Relaxed structures from a DFT study of atomic Al adsorbed on Rh(111) precovered with 9.9 AlCl per nm²

They can include metastable forms and reference structures, such as a clean host or a free molecule. Learned potentials proposed many of the starting structures, and made any amorphous part.

A slab (Al11Cl10Rh64), relaxed in rev-vdW-DF2 with the first 32 atoms held:
85
Lattice="10.7803 0 0 -5.3901 9.336 0 0 0 25" pbc="T T F"
Rh 0 1.556 6
Rh 2.695 1.556 6
Rh 5.39 1.556 6
Rh 8.085 1.556 6
Rh -1.347 3.89 6
Rh 1.347 3.89 6
Rh 4.043 3.89 6
Rh 6.738 3.89 6
Rh -2.695 6.224 6
Rh 0 6.224 6
Rh 2.695 6.224 6
Rh 5.39 6.224 6
Rh -4.043 8.558 6
Rh -1.348 8.558 6
Rh 1.348 8.558 6
Rh 4.043 8.558 6
Rh 1.347 0.778 8.2
Rh 4.043 0.778 8.2
Rh 6.738 0.778 8.2
Rh 9.433 0.778 8.2
Rh 0 3.112 8.2
Rh 2.695 3.112 8.2
Rh 5.39 3.112 8.2
Rh 8.085 3.112 8.2
Rh -1.347 5.446 8.2
Rh 1.347 5.446 8.2
Rh 4.043 5.446 8.2
Rh 6.738 5.446 8.2
Rh -2.695 7.78 8.2
Rh 0 7.78 8.2
Rh 2.695 7.78 8.2
Rh 5.39 7.78 8.2
Rh 4.038 6.99 10.348
Rh 5.372 0 10.375
Rh 10.773 0.003 10.396
Rh 1.342 2.34 10.358
Rh 4.037 2.343 10.394
Rh 6.74 2.342 10.385
Rh 9.43 2.325 10.375
Rh -2.69 4.673 10.39
Rh 0.003 4.688 10.377
Rh 2.702 4.67 10.389
Rh 5.387 4.657 10.415
Rh -4.031 7.002 10.358
Rh -1.331 7.016 10.405
Rh 1.329 6.995 10.372
Rh -2.704 9.328 10.387
Rh 2.696 9.327 10.359
Rh 1.357 8.583 12.537
Rh 8.086 1.517 12.574
Rh 2.653 1.579 12.562
Rh 5.389 1.624 12.567
Rh -1.342 3.87 12.559
Rh 1.346 3.891 12.558
Rh -2.683 6.25 12.564
Rh 2.705 6.231 12.567
Rh 5.394 6.241 12.558
Rh -4.107 8.547 12.601
Rh 3.996 8.512 12.61
Rh -0.005 1.585 12.656
Rh 6.788 3.885 12.807
Rh -1.392 8.609 12.763
Rh 4.011 3.929 12.94
Rh 0.035 6.224 12.89
Al 5.537 0.2 14.419
Al 2.411 0.116 14.54
Al -0.034 4.412 14.524
Al 6.839 5.676 14.463
Al 1.648 7.225 14.528
Al 10.108 0.287 14.553
Al 8.339 2.892 14.553
Al 2.459 2.957 14.551
Al 5.441 2.981 14.624
Al 4.074 5.839 14.555
Al -1.488 6.994 14.58
Cl 8.879 1.294 16.175
Cl 3.42 1.41 16.206
Cl -1.865 4.432 16.2
Cl -4.621 9.108 16.206
Cl 1.126 3.545 16.33
Cl 0.882 8.762 16.337
Cl 5.776 5.922 16.37
Cl 2.741 6.336 16.372
Cl 6.109 2.794 16.685
Cl -1.959 7.45 16.655

A slab (Al11Cl10Rh64), relaxed in rev-vdW-DF2 with the first 32 atoms held:
85
Lattice="10.7803 0 0 -5.3901 9.336 0 0 0 25" pbc="T T F"
Rh 0 1.556 6
Rh 2.695 1.556 6
Rh 5.39 1.556 6
Rh 8.085 1.556 6
Rh -1.347 3.89 6
Rh 1.347 3.89 6
Rh 4.043 3.89 6
Rh 6.738 3.89 6
Rh -2.695 6.224 6
Rh 0 6.224 6
Rh 2.695 6.224 6
Rh 5.39 6.224 6
Rh -4.043 8.558 6
Rh -1.348 8.558 6
Rh 1.348 8.558 6
Rh 4.043 8.558 6
Rh 1.347 0.778 8.2
Rh 4.043 0.778 8.2
Rh 6.738 0.778 8.2
Rh 9.433 0.778 8.2
Rh 0 3.112 8.2
Rh 2.695 3.112 8.2
Rh 5.39 3.112 8.2
Rh 8.085 3.112 8.2
Rh -1.347 5.446 8.2
Rh 1.347 5.446 8.2
Rh 4.043 5.446 8.2
Rh 6.738 5.446 8.2
Rh -2.695 7.78 8.2
Rh 0 7.78 8.2
Rh 2.695 7.78 8.2
Rh 5.39 7.78 8.2
Rh 4.036 7.006 10.346
Rh 1.349 2.335 10.354
Rh 4.035 2.34 10.398
Rh 6.741 2.341 10.389
Rh 9.429 2.324 10.376
Rh 5.39 4.65 10.392
Rh -2.69 4.677 10.383
Rh 0.005 4.689 10.375
Rh 2.701 4.67 10.38
Rh -4.032 7.006 10.359
Rh -1.34 7.015 10.418
Rh 1.327 7 10.37
Rh -2.696 9.322 10.392
Rh -0.016 9.335 10.377
Rh 2.699 9.333 10.373
Rh 5.386 9.33 10.41
Rh 1.355 3.88 12.548
Rh 5.347 6.207 12.492
Rh 1.355 8.593 12.544
Rh 8.096 1.542 12.617
Rh 0 1.585 12.606
Rh 2.653 1.556 12.577
Rh 5.392 1.618 12.578
Rh -1.345 3.876 12.558
Rh -2.69 6.204 12.591
Rh 2.701 6.231 12.552
Rh 6.77 3.903 12.715
Rh 3.992 8.525 12.662
Rh -4.093 8.563 12.666
Rh -1.377 8.592 12.776
Rh 4.013 3.915 12.896
Rh 0.045 6.22 12.861
Al 5.535 0.209 14.439
Al 6.606 6.809 14.38
Al 2.484 2.954 14.542
Al 0.008 4.394 14.504
Al 4.06 5.748 14.54
Al 1.673 7.235 14.513
Al 2.453 0.123 14.61
Al 9.96 0.483 14.562
Al 5.476 3.059 14.593
Al 8.243 3.165 14.56
Al -1.449 6.885 14.584
Cl 0.654 0.096 16.25
Cl 3.491 1.49 16.212
Cl 8.732 1.528 16.161
Cl -1.773 4.667 16.191
Cl 1.12 3.506 16.31
Cl 5.723 6.166 16.292
Cl 2.67 6.283 16.351
Cl 0.865 8.788 16.375
Cl -2.136 7.68 16.531
Cl 6.059 3.073 16.689

A slab (Al11Cl10Rh64), relaxed in rev-vdW-DF2 with the first 32 atoms held:
85
Lattice="10.7803 0 0 -5.3901 9.336 0 0 0 25" pbc="T T F"
Rh 0 1.556 6
Rh 2.695 1.556 6
Rh 5.39 1.556 6
Rh 8.085 1.556 6
Rh -1.347 3.89 6
Rh 1.347 3.89 6
Rh 4.043 3.89 6
Rh 6.738 3.89 6
Rh -2.695 6.224 6
Rh 0 6.224 6
Rh 2.695 6.224 6
Rh 5.39 6.224 6
Rh -4.043 8.558 6
Rh -1.348 8.558 6
Rh 1.348 8.558 6
Rh 4.043 8.558 6
Rh 1.347 0.778 8.2
Rh 4.043 0.778 8.2
Rh 6.738 0.778 8.2
Rh 9.433 0.778 8.2
Rh 0 3.112 8.2
Rh 2.695 3.112 8.2
Rh 5.39 3.112 8.2
Rh 8.085 3.112 8.2
Rh -1.347 5.446 8.2
Rh 1.347 5.446 8.2
Rh 4.043 5.446 8.2
Rh 6.738 5.446 8.2
Rh -2.695 7.78 8.2
Rh 0 7.78 8.2
Rh 2.695 7.78 8.2
Rh 5.39 7.78 8.2
Rh 2.689 0.01 10.382
Rh 5.393 0.005 10.38
Rh 8.095 0.001 10.361
Rh -1.347 2.335 10.378
Rh 1.345 2.334 10.365
Rh 4.048 2.336 10.399
Rh 6.718 2.334 10.389
Rh -0.018 4.667 10.399
Rh 2.687 4.674 10.364
Rh 5.373 4.686 10.358
Rh 8.073 4.663 10.386
Rh -4.047 7.016 10.396
Rh -1.35 7 10.373
Rh 1.347 6.998 10.372
Rh 4.045 7.012 10.393
Rh 5.391 9.322 10.395
Rh 0.015 1.57 12.548
Rh 2.695 1.608 12.576
Rh 8.08 1.58 12.556
Rh 1.327 3.882 12.614
Rh 4.037 3.922 12.615
Rh 6.67 3.911 12.565
Rh -2.667 6.198 12.575
Rh 2.67 6.212 12.572
Rh 5.398 6.205 12.648
Rh -1.316 8.541 12.578
Rh 1.357 8.545 12.553
Rh 0.003 6.226 12.658
Rh 5.388 1.523 12.777
Rh -1.379 3.871 12.814
Rh -3.977 8.565 12.771
Rh 4.037 8.588 12.751
Al 0.076 0.131 14.543
Al 3.061 0.223 14.485
Al 7.854 0.162 14.466
Al 7.787 3.023 14.461
Al 2.564 4.565 14.522
Al 6.841 6.786 14.52
Al 3.996 6.938 14.507
Al 0.115 7.914 14.477
Al 4.921 2.941 14.613
Al 0.146 3.014 14.554
Al -1.274 5.504 14.615
Cl 3.298 3.094 16.236
Cl 2.828 6.119 16.239
Cl 0.124 1.551 16.302
Cl 6.503 3.135 16.343
Cl 0.02 4.552 16.332
Cl -2.767 5.971 16.305
Cl 5.45 7.715 16.297
Cl 2.874 0.023 16.608
Cl 8.027 0.275 16.603
Cl 0.092 7.726 16.599

A slab (Al11Cl10Rh64), relaxed in rev-vdW-DF2 with the first 32 atoms held:
85
Lattice="10.7803 0 0 -5.3901 9.336 0 0 0 25" pbc="T T F"
Rh 0 1.556 6
Rh 2.695 1.556 6
Rh 5.39 1.556 6
Rh 8.085 1.556 6
Rh -1.347 3.89 6
Rh 1.347 3.89 6
Rh 4.043 3.89 6
Rh 6.738 3.89 6
Rh -2.695 6.224 6
Rh 0 6.224 6
Rh 2.695 6.224 6
Rh 5.39 6.224 6
Rh -4.043 8.558 6
Rh -1.348 8.558 6
Rh 1.348 8.558 6
Rh 4.043 8.558 6
Rh 1.347 0.778 8.2
Rh 4.043 0.778 8.2
Rh 6.738 0.778 8.2
Rh 9.433 0.778 8.2
Rh 0 3.112 8.2
Rh 2.695 3.112 8.2
Rh 5.39 3.112 8.2
Rh 8.085 3.112 8.2
Rh -1.347 5.446 8.2
Rh 1.347 5.446 8.2
Rh 4.043 5.446 8.2
Rh 6.738 5.446 8.2
Rh -2.695 7.78 8.2
Rh 0 7.78 8.2
Rh 2.695 7.78 8.2
Rh 5.39 7.78 8.2
Rh -0.001 4.682 10.343
Rh -0.003 0.01 10.404
Rh 8.087 0.004 10.378
Rh -1.341 2.329 10.398
Rh 1.327 2.324 10.355
Rh 4.052 2.344 10.375
Rh 6.737 2.335 10.408
Rh 2.701 4.672 10.367
Rh 5.381 4.66 10.412
Rh 8.074 4.675 10.374
Rh -4.036 7.007 10.384
Rh -1.353 7 10.401
Rh 1.331 6.998 10.381
Rh 4.046 6.994 10.364
Rh -2.702 9.326 10.361
Rh -0.009 9.334 10.393
Rh 2.694 1.586 12.494
Rh -1.373 3.901 12.52
Rh 1.352 3.891 12.492
Rh 4.018 8.545 12.548
Rh 5.381 1.565 12.621
Rh -2.717 6.221 12.609
Rh 2.701 6.229 12.567
Rh 5.367 6.224 12.617
Rh -1.339 8.584 12.641
Rh 1.348 8.583 12.604
Rh 8.102 1.548 12.716
Rh 6.734 3.899 12.696
Rh -4.091 8.568 12.657
Rh 0.016 6.218 12.768
Rh 0.02 1.604 12.858
Rh 3.979 3.881 12.879
Al 2.681 0.181 14.394
Al -0.001 4.399 14.406
Al 2.3 2.894 14.506
Al 8.268 3.228 14.497
Al 6.605 6.956 14.542
Al 1.546 7.127 14.521
Al 9.965 0.227 14.626
Al 6.73 0.643 14.571
Al 5.423 3.202 14.639
Al 4.036 5.672 14.568
Al -1.31 7.083 14.569
Cl 8.341 0.332 16.26
Cl 5.631 1.711 16.328
Cl 1.069 3.876 16.317
Cl 2.838 6.487 16.307
Cl -2.679 6.556 16.3
Cl 0.095 7.837 16.305
Cl 5.604 8.266 16.251
Cl 2.565 1.161 16.371
Cl 5.372 4.791 16.357
Cl 8.661 3.48 16.601

A slab (Al10Cl10Rh64), relaxed in rev-vdW-DF2 with the first 32 atoms held:
84
Lattice="10.7803 0 0 -5.3901 9.336 0 0 0 25" pbc="T T F"
Rh 0 1.556 6
Rh 2.695 1.556 6
Rh 5.39 1.556 6
Rh 8.085 1.556 6
Rh -1.347 3.89 6
Rh 1.347 3.89 6
Rh 4.043 3.89 6
Rh 6.738 3.89 6
Rh -2.695 6.224 6
Rh 0 6.224 6
Rh 2.695 6.224 6
Rh 5.39 6.224 6
Rh -4.043 8.558 6
Rh -1.348 8.558 6
Rh 1.348 8.558 6
Rh 4.043 8.558 6
Rh 1.347 0.778 8.2
Rh 4.043 0.778 8.2
Rh 6.738 0.778 8.2
Rh 9.433 0.778 8.2
Rh 0 3.112 8.2
Rh 2.695 3.112 8.2
Rh 5.39 3.112 8.2
Rh 8.085 3.112 8.2
Rh -1.347 5.446 8.2
Rh 1.347 5.446 8.2
Rh 4.043 5.446 8.2
Rh 6.738 5.446 8.2
Rh -2.695 7.78 8.2
Rh 0 7.78 8.2
Rh 2.695 7.78 8.2
Rh 5.39 7.78 8.2
Rh 1.324 6.987 10.347
Rh 0.004 0.001 10.394
Rh 5.39 0 10.382
Rh 8.093 0.008 10.378
Rh 1.353 2.331 10.354
Rh 4.051 2.334 10.406
Rh 6.739 2.343 10.415
Rh 9.421 2.325 10.386
Rh -2.697 4.672 10.398
Rh -0.016 4.681 10.369
Rh 2.708 4.655 10.36
Rh 5.388 4.655 10.402
Rh -1.353 7.02 10.398
Rh 4.022 7.007 10.354
Rh 6.734 7.006 10.364
Rh -2.696 9.326 10.4
Rh 1.345 3.9 12.529
Rh 2.652 6.214 12.509
Rh 5.333 6.236 12.532
Rh 1.391 8.521 12.484
Rh 0.005 1.577 12.57
Rh 2.657 1.573 12.599
Rh 5.407 1.579 12.625
Rh -1.353 3.868 12.591
Rh -2.718 6.25 12.575
Rh -4.066 8.558 12.626
Rh 8.089 1.534 12.694
Rh 0.015 6.251 12.686
Rh 4.021 8.54 12.692
Rh 4.01 3.922 12.787
Rh 6.742 3.913 12.817
Rh -1.336 8.621 12.783
Al 5.862 0.05 14.466
Al 2.466 3.116 14.53
Al 0.049 4.595 14.461
Al 6.657 5.767 14.458
Al -1.437 6.946 14.528
Al 3.917 6.879 14.531
Al 2.521 0.137 14.627
Al 9.889 0.598 14.573
Al 5.293 2.972 14.62
Al 8.234 3.161 14.628
Cl 0.745 0.312 16.14
Cl 3.512 1.813 16.174
Cl -1.842 4.898 16.178
Cl 2.555 6.635 16.174
Cl 8.861 1.709 16.286
Cl 1.088 3.77 16.286
Cl 5.692 6.495 16.272
Cl -2.077 7.944 16.411
Cl 6.152 3.353 16.59
Cl 0.808 9.288 16.555
